Relaxed crystal structures

Ca3Cu2Zn2P4 (P-3m1), relaxed in PBE:
{"group": "P-3m1", "cell": {"a": 4.041, "c": 14.735}, "sites": [["Ca", "1a", 0, 0, 0], ["Ca", "2c", 0, 0, 0.2681], ["Cu", "2d", "1/3", "2/3", 0.1354], ["Zn", "2d", "1/3", "2/3", 0.5622], ["P", "2d", "1/3", "2/3", 0.3897], ["P", "2d", "1/3", "2/3", 0.8658]]}

NdCuZnP2 (P3m1), relaxed in PBE:
{"group": "P3m1", "cell": {"a": 4.038, "c": 6.697}, "sites": [["Nd", "1a", 0, 0, 0], ["Cu", "1b", "1/3", "2/3", 0.6575], ["P", "1b", "1/3", "2/3", 0.2796], ["Zn", "1c", "2/3", "1/3", 0.3881], ["P", "1c", "2/3", "1/3", 0.7491]]}

NdCuZnP2 (P2/m), relaxed in PBE:
{"group": "P2/m", "cell": {"a": 7.002, "b": 4.031, "c": 6.672, "beta": 91.12}, "sites": [["Nd", "1a", 0, 0, 0], ["Nd", "1e", 0.5, 0.5, 0], ["Cu", "2m", 0.3256, 0, 0.6411], ["Zn", "2n", 0.8252, 0.5, 0.6308], ["P", "2m", 0.3437, 0, 0.2691], ["P", "2n", 0.8358, 0.5, 0.2639]]}

NaCuZnS2 (P3m1), relaxed in PBE:
{"group": "P3m1", "cell": {"a": 3.899, "c": 7.147}, "sites": [["Na", "1a", 0, 0, 0], ["Cu", "1b", "1/3", "2/3", 0.7043], ["S", "1b", "1/3", "2/3", 0.2694], ["Zn", "1c", "2/3", "1/3", 0.3954], ["S", "1c", "2/3", "1/3", 0.7269]]}

NaCuZnTe2 (P3m1), relaxed in PBE:
{"group": "P3m1", "cell": {"a": 4.399, "c": 7.939}, "sites": [["Na", "1a", 0, 0, 0], ["Cu", "1b", "1/3", "2/3", 0.7568], ["Te", "1b", "1/3", "2/3", 0.2688], ["Zn", "1c", "2/3", "1/3", 0.3946], ["Te", "1c", "2/3", "1/3", 0.7333]]}

BaCuZn3P3 (Cmc21), relaxed in PBE:
{"group": "Cmc2_1", "cell": {"a": 4.125, "b": 12.612, "c": 11.75}, "sites": [["Ba", "4a", 0, 0.1818, 0.25], ["P", "4a", 0, 0.9113, 0.2512], ["P", "4a", 0, 0.6305, 0.0485], ["P", "4a", 0, 0.6333, 0.4572], ["Zn", "4a", 0, 0.8329, 0.0601], ["Zn", "4a", 0, 0.8305, 0.4435], ["Cu", "4a", 0, 0.4625, 0.1391], ["Zn", "4a", 0, 0.468, 0.36]]}

LaCuZnP2 (P21/m), relaxed in PBE:
{"group": "P2_1/m", "cell": {"a": 7.056, "b": 4.08, "c": 6.759, "beta": 88.97}, "sites": [["La", "2e", 0.7575, 0.25, -0.0028], ["Cu", "2e", 0.0825, 0.25, 0.6341], ["Zn", "2e", 0.4013, 0.25, 0.3669], ["P", "2e", 0.0719, 0.25, 0.2715], ["P", "2e", 0.4172, 0.25, 0.7315]]}

KCuZnP4 (Fdd2), relaxed in PBE:
{"group": "Fdd2", "cell": {"a": 10.634, "b": 5.455, "c": 18.933}, "sites": [["K", "8a", 0, 0, 0], ["Cu", "8a", 0, 0, 0.6213], ["Zn", "8a", 0, 0, 0.3804], ["P", "16b", 0.1844, 0.4213, 0.0537], ["P", "16b", 0.1947, 0.5683, 0.9467]]}

LaCuZnP2 (P21/c), relaxed in PBE:
{"group": "P2_1/c", "cell": {"a": 6.764, "b": 8.155, "c": 7.053, "beta": 89.36}, "sites": [["La", "4e", -0.0013, 0.625, 0.751], ["Cu", "4e", 0.6365, 0.6234, 0.0874], ["Zn", "4e", 0.6297, 0.1279, 0.0883], ["P", "4e", 0.2706, 0.6216, 0.0784], ["P", "4e", 0.2676, 0.1267, 0.0809]]}

LaCuZnAs2 (P3m1), relaxed in PBE:
{"group": "P3m1", "cell": {"a": 4.224, "c": 6.955}, "sites": [["La", "1a", 0, 0, 0], ["Cu", "1b", "1/3", "2/3", 0.6607], ["As", "1b", "1/3", "2/3", 0.2783], ["Zn", "1c", "2/3", "1/3", 0.3884], ["As", "1c", "2/3", "1/3", 0.7487]]}

Cu2ZnGeS4 (I-4), relaxed in PBE:
{"group": "I-4", "cell": {"a": 5.36, "c": 10.647}, "sites": [["Cu", "2a", 0, 0, 0], ["Cu", "2c", 0, 0.5, 0.25], ["Zn", "2d", 0, 0.5, 0.75], ["Ge", "2b", 0, 0, 0.5], ["S", "8g", 0.743, 0.7518, 0.8768]]}

Cu2ZnSiTe4 (I-4), relaxed in PBE:
{"group": "I-4", "cell": {"a": 6.041, "c": 11.989}, "sites": [["Cu", "2a", 0, 0, 0], ["Cu", "2c", 0, 0.5, 0.25], ["Zn", "2d", 0, 0.5, 0.75], ["Si", "2b", 0, 0, 0.5], ["Te", "8g", 0.742, 0.7544, 0.8766]]}
